Relaxed structures: amorphous Al51Ca49 oxide

A learned potential made each cell by melting and quenching, and DFT then relaxed it at 0 K.

A cell of the glass, with its volume free (Al22Ca21O54), relaxed in r2SCAN+rVV10:
97
Lattice="10.9069 0 0 0 10.9069 0 0 0 10.9069" pbc="T T T"
Al 6.914 0.665 0.015
O 10.488 2.957 -0.001
Al 6.231 3.717 0.051
O 0.454 10.575 0.226
Al 6.756 8.308 0.413
Al 1.136 3.454 0.646
O 6.21 10.021 0.608
Al 9.169 3.871 0.701
O 8.486 8.017 0.711
O 8.504 0.664 0.776
O 6.128 2.089 0.751
O 9.704 5.598 0.975
O 1.998 2.01 1.234
Ca 4.175 1.199 1.31
O 5.924 4.844 1.34
Al 4.817 6.24 1.346
Al 1.013 0.583 1.624
O 6.055 7.5 1.861
Ca 10.32 9.071 1.995
O 1.008 4.366 2.123
Al 8.907 1.423 2.319
O 8.791 3.214 2.283
Al 10.89 5.715 2.352
O 10.485 0.72 2.648
O 3.678 5.758 2.67
Ca 8.021 6.563 2.685
O 0.883 7.194 2.661
O 3.621 8.288 2.823
O 1.829 10.452 2.81
Ca 6.67 10.011 2.926
Ca 6.573 3.373 3.094
O 4.575 0.015 3.224
Al 2.529 7.012 3.21
O 7.628 1.046 3.444
O 4.606 2.616 3.407
Ca 2.743 3.724 3.403
Al 3.281 9.794 3.521
O 9.849 5.732 3.709
O 8.694 8.655 3.671
Ca 5.171 7.069 4.225
O 6.901 5.526 4.302
Al 4.379 1.295 4.507
Ca 0.673 0.337 4.765
Ca 9.261 4.032 4.92
O 2.667 1.586 5.021
O 2.485 6.901 4.999
O 6.37 8.907 5.084
Ca 0.021 6.873 5.288
Al 8.157 8.779 5.335
O 3.53 9.6 5.271
O 10.146 2.05 5.36
O 2.425 4.291 5.52
Ca 7.867 1.234 5.597
O 5.527 0.65 5.719
O 7.129 3.317 5.826
Al 6.452 4.942 5.908
Al 5.135 9.847 5.947
O 0.366 8.924 6.022
O 4.881 5.714 6.094
Al 3.124 5.723 6.194
Al 2.595 2.772 6.367
O 8.662 10.178 6.351
O 8.584 7.677 6.614
O 10.021 5.27 6.679
Al 10.716 1.998 7.013
Ca 2.407 8.606 6.976
Al 10.267 9.825 7.123
O 0.315 0.362 7.193
O 4.015 2.618 7.303
O 1.262 2.856 7.52
O 7.184 5.445 7.468
Al 8.779 6.199 7.499
O 5.085 9.572 7.668
O 2.826 6.395 7.782
Ca 5.167 0.951 8.093
O 9.487 2.523 8.123
Ca 7.412 3.303 8.301
Ca 7.498 9.319 8.341
Ca 10.864 4.319 8.683
Ca 5.226 6.126 8.723
O 9.991 9.547 8.864
O 9.415 6.252 9.131
O 7.231 0.69 9.175
O 2.071 8.91 9.204
Ca 3.261 2.887 9.329
O 5.336 3.913 9.489
O 6.411 7.93 9.671
Ca 9.717 0.969 9.796
Al 0.531 9.279 9.925
Ca 4.24 9.351 9.877
O 4.064 0.723 10.011
Ca 2.113 6.632 9.957
O 1.78 4.372 10.224
O 7.905 3.856 10.447
Al 9.563 6.966 10.684
O 4.123 6.806 10.76
O 0.179 7.806 10.854

A cell of the glass, with its volume free (Al22Ca21O54), relaxed in r2SCAN+rVV10:
97
Lattice="10.9917 0 0 0 10.9917 0 0 0 10.9917" pbc="T T T"
Ca 1.851 3.717 0.082
O 0.172 7.326 0.148
Al 1.825 6.747 0.284
O 2.766 8.173 0.359
Ca 4.737 0.861 0.537
O 6.164 7.107 0.601
Ca 0.464 1.093 0.724
O 9.127 5.69 0.724
O 10.658 3.246 0.881
Ca 8.257 1.702 1.134
Ca 7.026 5.031 1.133
O 2.778 2.133 1.275
Al 2.231 9.604 1.299
O 1.973 5.536 1.511
O 0.462 9.921 1.659
Al 9.813 4.438 1.808
O 3.782 10.386 1.838
O 7.726 8.987 1.946
O 6.527 0.642 2.121
Al 6.51 7.706 2.24
Ca 9.719 7.545 2.272
O 9.29 0.235 2.547
O 8.398 3.653 2.526
Al 7.713 10.514 2.866
Al 2.372 2.091 2.958
Al 1.349 5.256 3.098
O 10.567 5.434 3.054
O 7.601 6.623 3.122
O 2.412 8.759 3.083
O 5.124 7.989 3.19
Al 4.067 9.36 3.214
O 0.929 1.058 3.34
Al 10.752 10.506 3.267
O 1.723 3.634 3.577
O 10.732 8.753 3.911
Ca 5.577 1.023 4.184
O 3.485 1.675 4.217
Al 8.442 3.455 4.271
Al 1.341 8.129 4.269
O 1.611 6.395 4.425
O 7.392 10.455 4.588
O 7.149 2.445 4.849
O 4.428 9.981 4.816
Al 0.178 1.687 4.884
Al 7.773 6.601 4.888
O 9.946 2.9 4.983
O 10.427 0.096 5.076
O 8.211 4.923 5.214
Ca 4.199 7.092 5.219
Ca 2.948 3.518 5.468
Ca 10.532 5.564 5.569
Ca 2.696 0.026 5.712
O 4.379 5.092 5.676
O 9.102 7.286 5.847
O 1.76 8.831 5.827
O 6.421 7.112 5.863
Ca 8.446 0.974 6.014
Ca 6.249 4.052 6.13
Ca 6.228 9.341 6.051
O 1.278 1.865 6.257
Ca 10.188 9.185 6.289
O 4.535 2.765 6.865
O 5.553 0.124 7.417
O 0.803 6.713 7.376
Al 2.019 7.996 7.371
O 3.612 7.33 7.617
O 1.955 4.075 7.67
O 8.865 10.447 7.694
Al 1.658 2.303 7.933
Ca 4.122 5.032 7.9
Ca 7.586 6.819 7.871
Al 4.633 1.526 8.006
O 2.909 0.948 8.171
O 7.982 2.104 8.364
O 6.435 4.702 8.386
Al 1.147 5.429 8.505
O 1.602 9.335 8.457
O 6.269 8.5 8.659
Al 5.821 10.171 8.861
Al 8.406 0.471 9.043
Al 6.737 3.144 9.228
O 10.583 5.119 9.272
Al 2.648 10.509 9.257
O 5.216 2.229 9.508
O 0.884 2.327 9.464
O 9.042 7.637 9.515
Ca 9.778 3.051 9.707
O 4.297 10.115 9.705
O 2.319 5.786 9.82
Ca 4.393 7.743 9.879
O 7.002 10.85 9.955
Ca 10.911 9.44 10.129
O 9.604 0.628 10.333
Al 9.929 6.383 10.31
Ca 7.51 8.721 10.645
O 7.542 3.361 10.759
O 1.864 10.668 10.767

A cell of the glass, with its volume free (Al22Ca21O54), relaxed in r2SCAN+rVV10:
97
Lattice="11.0143 0 0 0 11.0143 0 0 0 11.0143" pbc="T T T"
Ca 8.107 7.303 0.204
Al 10.121 4 0.323
O 8.835 5.162 0.27
Al 0.391 6.659 0.3
O 10.174 7.886 0.523
Al 5.701 3.72 0.744
O 1.03 10.557 0.851
O 6.201 5.477 0.967
O 0.44 4.998 1.062
Ca 8.414 1.25 1.169
Al 3.322 6.637 1.161
O 1.703 7.416 1.216
O 4.452 8.003 1.172
O 7.239 3.147 1.45
Al 7.748 4.807 1.606
Al 3.245 2.023 1.653
O 10.096 2.956 1.759
O 6.576 10.833 1.794
O 4.609 3.066 1.924
Ca 2.787 9.503 1.861
Ca 10.792 9.221 2.25
Al 0.54 3.723 2.416
O 7.682 8.158 2.411
O 3.544 0.519 2.505
O 1.95 2.765 2.55
O 9.221 10.657 2.728
O 3.436 5.993 2.782
Al 7.647 9.884 2.753
O 8.25 5.548 3.1
Ca 5.312 7.324 3.345
Ca 1.335 6.481 3.351
Ca 5.497 0.792 3.611
Al 8.45 7.2 3.693
O 1.456 9.006 3.748
Ca 4.141 4.175 3.892
O 0.379 4.554 3.932
O 10.133 7.636 3.966
Ca 1.963 1.211 4.205
O 7.208 10.133 4.436
Ca 9.288 4.217 4.572
O 7.281 7.368 5.038
Al 0.452 8.342 5.03
Ca 9.335 10.839 5.046
O 4.97 5.837 5.146
O 5.627 2.573 5.259
O 4.908 8.756 5.342
O 3.765 0.573 5.434
O 8.527 2.135 5.42
O 2.871 3.086 5.42
O 0.167 1.247 5.486
O 1.272 6.943 5.776
Al 6.678 9.169 5.829
Al 6.479 6.038 5.981
O 7.527 4.639 6.083
Al 4.139 2.156 6.176
Al 7.093 2.908 6.162
Ca 1.343 4.545 6.151
O 10.703 9.356 6.166
Al 4.349 10.19 6.296
Al 10.035 2.178 6.413
Ca 3.632 7.117 6.571
O 10.288 3.866 6.741
O 5.952 10.561 6.834
O 7.924 8.986 7.137
Ca 0.938 10.838 7.236
O 3.04 9.677 7.294
O 6.123 6.715 7.589
O 9.745 1.087 7.733
Ca 10.71 7.528 7.764
O 4.314 2.218 7.905
O 7.139 2.601 7.894
O 2.631 5.088 7.96
Ca 7.63 0.054 8.342
Al 7.42 7.758 8.266
Ca 8.739 4.48 8.384
O 8.773 6.74 8.702
O 0.929 9.07 8.784
O 3.395 7.536 8.923
Al 2.678 9.127 8.917
Al 5.759 2.229 8.954
O 0.875 0.857 9.35
Al 2.366 6.157 9.291
Al 10.242 1.487 9.376
Ca 3.118 3.385 9.415
O 0.679 6.356 9.623
O 6.155 0.795 9.819
O 10.109 3.17 9.822
O 6.715 8.347 9.793
Ca 5.273 6.457 9.884
O 5.371 3.596 10.041
O 3.189 10.159 10.24
O 9.192 0.403 10.259
Ca 10.611 9.742 10.341
Al 1.982 0.393 10.638
O 3.274 5.586 10.733
Ca 5.465 10.034 10.926
O 2.816 1.864 11.012

A cell of the glass, with its volume free (Al22Ca21O54), relaxed in r2SCAN+rVV10:
97
Lattice="10.8408 0 0 0 10.8408 0 0 0 10.8408" pbc="T T T"
O 7.603 2.641 0.108
O 2.777 6.98 0.084
O 9.428 7.864 0.29
O 9.446 5.094 0.405
O 0.609 9.944 0.466
O 4.204 1.623 0.839
O 10.521 1.676 0.783
Ca 0.842 3.66 0.757
Ca 2.767 9.195 1.085
Ca 6.478 1.169 1.208
Al 4.361 3.316 1.339
O 4.919 8.475 1.254
Al 10.111 9.196 1.311
Al 2.413 6.072 1.496
Al 9.959 6.372 1.589
Ca 7.564 4.214 1.689
O 2.959 4.355 1.665
O 0.756 5.766 1.784
Ca 7.035 9.155 2.025
O 9.042 10.343 1.984
Al 9.733 1.101 2.229
O 5.961 6.033 2.151
O 10.42 8.011 2.522
Al 4.902 7.341 2.643
O 5.515 3.076 2.652
O 8.451 2.04 2.92
O 3.191 6.836 2.935
O 8.894 5.824 2.953
O 6.422 0.159 3.282
O 2.414 9.816 3.297
O 0.103 0.955 3.57
O 5.805 8.248 3.832
O 10.833 3.979 3.891
Ca 2.33 4.74 3.989
Ca 4.447 10.263 4.126
Al 7.549 1.179 4.189
O 2.139 2.546 4.226
Al 10.119 8.146 4.226
Al 1.256 10.629 4.302
Al 5.345 2.912 4.39
Al 9.866 5.321 4.351
Ca 7.017 6.311 4.419
Al 0.393 2.441 4.524
O 0.166 6.639 4.777
Ca 2.167 7.867 4.863
O 4.565 4.317 5.047
O 0.223 9.389 5.009
O 6.92 2.627 5.086
O 8.618 8.012 5.057
O 4.551 1.515 5.262
O 8.046 0.31 5.627
Al 2.888 1.917 5.659
O 2.012 0.39 5.839
O 8.792 5.215 5.759
Ca 6.869 9.118 5.844
O 3.916 8.908 5.89
O 10.618 2.214 6.146
O 3.142 6.199 6.289
O 6.06 6.969 6.412
Ca 8.631 3.139 6.493
Al 3.831 4.597 6.611
Ca 9.998 0.087 6.749
O 2.687 3.254 6.809
Ca 9.971 7.104 6.806
Al 4.418 7.456 6.757
Ca 6.113 1.287 7.106
O 1.067 8.027 7.674
Ca 2.683 9.738 7.668
Ca 6.919 5.688 7.915
O 6.265 10.056 7.91
Ca 0.889 2.761 8.172
O 4.623 4.825 8.166
O 6.825 3.34 8.308
O 8.253 1.045 8.445
O 4.016 7.826 8.407
O 8.805 9.008 8.63
O 9.478 3.482 8.74
O 9.162 6.317 8.746
Ca 2.336 6.385 8.713
O 0.331 0.262 8.787
O 4.53 1.878 8.849
Al 7.636 10.338 8.993
Al 5.223 3.459 9.128
Al 8.113 2.552 9.342
Ca 0.116 8.932 9.337
O 0.843 4.783 9.436
Al 9.951 4.965 9.567
O 6.743 7.146 9.722
Al 8.385 7.612 9.691
Ca 5.205 9.116 9.745
O 3.243 10.339 9.921
Al 3.498 1.22 10.129
O 1.882 1.964 10.192
Al 0.625 0.732 10.469
O 7.056 10.182 10.646
O 5.126 4.071 10.763
Ca 5.057 6.309 10.819

A cell of the glass, with its volume free (Al22Ca21O54), relaxed in r2SCAN+rVV10:
97
Lattice="10.9394 0 0 0 10.9394 0 0 0 10.9394" pbc="T T T"
Ca 2.001 0.937 0.448
Ca 6.731 1.442 0.676
Ca 6.719 5.755 0.669
O 7.277 9.991 0.823
Ca 3.704 8.869 0.937
O 2.08 7.33 0.967
Al 9.59 2.079 1.325
O 5.471 3.59 1.252
O 10.166 3.709 1.267
Ca 9.42 10.1 1.306
O 2.937 4.729 1.432
Ca 10.792 7.132 1.563
O 10.914 1.003 1.784
O 5.27 0.202 2.115
O 3.127 2.112 2.193
Al 2.51 6.24 2.238
O 8.188 2.248 2.337
Al 4.044 3.617 2.26
Al 6.607 10.027 2.433
Ca 1.084 3.341 2.528
O 7.548 6.135 2.688
O 2.741 10.278 2.662
O 10.374 8.837 2.933
Al 3.821 0.712 2.984
O 1.018 5.739 2.979
O 5.995 8.594 3.199
O 3.651 6.99 3.316
O 7.922 10.652 3.413
Ca 0.656 10.818 3.605
Al 7.905 1.382 3.824
O 4.066 4.161 3.913
Ca 7.822 4.244 3.947
Al 7.038 7.331 3.858
O 10.092 4.197 4.103
Ca 4.094 9.173 4.323
O 6.518 2.264 4.393
Al 4.302 5.783 4.392
O 1.117 1.934 4.528
Al 0.211 5.57 4.502
Al 9.963 8.511 4.63
O 4.127 0.689 4.699
O 5.943 6.32 4.945
O 8.311 7.893 4.943
O 9.052 1.864 5.075
Al 10.916 3.033 5.191
O 10.92 7.119 5.228
Al 5.444 1.541 5.546
O 10.457 9.968 5.506
O 1.015 4.592 5.707
O 3.606 6.034 6.013
Ca 2.981 3.576 6.236
O 4.921 8.554 6.278
O 6.162 0.208 6.47
O 8.305 4.448 6.535
Al 5.09 6.856 6.471
Al 8.802 2.76 6.592
Ca 8.583 10.716 6.655
Ca 0.909 0.537 6.808
O 5.058 2.78 6.76
O 10.555 2.672 6.872
Ca 1.656 7.149 6.905
Ca 8.24 6.946 7.089
Al 5.869 9.64 7.269
O 1.928 9.336 7.537
Ca 10.739 4.725 7.723
O 2.457 1.801 7.759
O 8.055 1.808 7.822
O 7.446 9.034 7.768
O 5.959 6.4 7.881
Ca 6.606 3.948 8.069
O 10.421 7.101 8.165
Ca 4.649 1.282 8.417
O 1.962 4.498 8.418
O 10.224 0.304 8.491
O 4.805 9.929 8.655
Al 3.188 9.218 8.77
O 3.384 7.406 8.867
Al 9.287 1.694 9.124
Al 2.129 2.884 9.078
Ca 0.261 9.38 9.134
O 9.545 3.483 9.272
Al 4.953 6.692 9.328
O 6.097 2.527 9.748
O 8.082 6.419 9.824
Al 9.761 6.843 9.784
O 4.768 5.049 9.889
Ca 7.294 8.669 10.019
O 3.479 2.446 10.164
O 2.431 9.92 10.228
Ca 2.356 5.751 10.255
O 0.944 2.752 10.377
Al 4.851 3.445 10.531
O 10.924 5.681 10.468
Al 10.596 3.949 10.567
O 9.876 8.364 10.721
O 8.925 1.294 10.825
O 5.475 7.551 10.756
